Relaxed structures: I41/amd Sn(110) on Fm-3m ThSe(100)

8 cells of Sn(110) on 6 of ThSe(100), with [1-10] along [011]; the film is strained by +1.5% and −1.3% in the plane and +0.0% along its normal. The learned potential PET-MAD placed the film on the substrate, for up to three pairs of terminations. DFT then relaxed up to 6 Å on each side of the interface, with the rest of the substrate held and the rest of the film rigid, and the same atoms of each slab alone.

The strained slab of I41/amd Sn(110) alone (Sn48), relaxed in r2SCAN+rVV10:
48
Lattice="8.3811 0 0 0 12.5716 0 0 0 24" pbc="T T F"
Sn 4.026 1.272 6.816
Sn 8.218 2.846 6.819
Sn 4.026 4.416 6.817
Sn 8.217 5.989 6.819
Sn 4.027 7.558 6.816
Sn 8.218 9.132 6.818
Sn 4.026 10.701 6.817
Sn 8.216 12.274 6.819
Sn 1.735 1.403 8.722
Sn 5.923 2.971 8.721
Sn 1.735 4.546 8.722
Sn 5.923 6.114 8.721
Sn 1.735 7.689 8.722
Sn 5.924 9.257 8.721
Sn 1.734 10.832 8.722
Sn 5.922 12.4 8.721
Sn 8.052 1.048 11
Sn 3.861 2.615 10.999
Sn 8.052 4.191 11
Sn 3.861 5.758 10.999
Sn 8.052 7.334 11
Sn 3.861 8.901 10.999
Sn 8.052 10.476 11
Sn 3.861 12.043 11
Sn 5.825 1.432 13.014
Sn 1.635 3.004 13.014
Sn 5.825 4.575 13.014
Sn 1.635 6.147 13.014
Sn 5.825 7.718 13.014
Sn 1.635 9.29 13.014
Sn 5.825 10.861 13.014
Sn 1.635 12.433 13.014
Sn 3.734 0.623 15.141
Sn 7.924 2.195 15.141
Sn 3.734 3.766 15.141
Sn 7.924 5.337 15.141
Sn 3.734 6.909 15.141
Sn 7.924 8.48 15.141
Sn 3.734 10.052 15.141
Sn 7.924 11.623 15.141
Sn 1.652 1.449 17.108
Sn 5.842 3.02 17.108
Sn 1.652 4.592 17.108
Sn 5.842 6.163 17.108
Sn 1.652 7.735 17.108
Sn 5.842 9.306 17.108
Sn 1.652 10.878 17.108
Sn 5.842 12.449 17.108
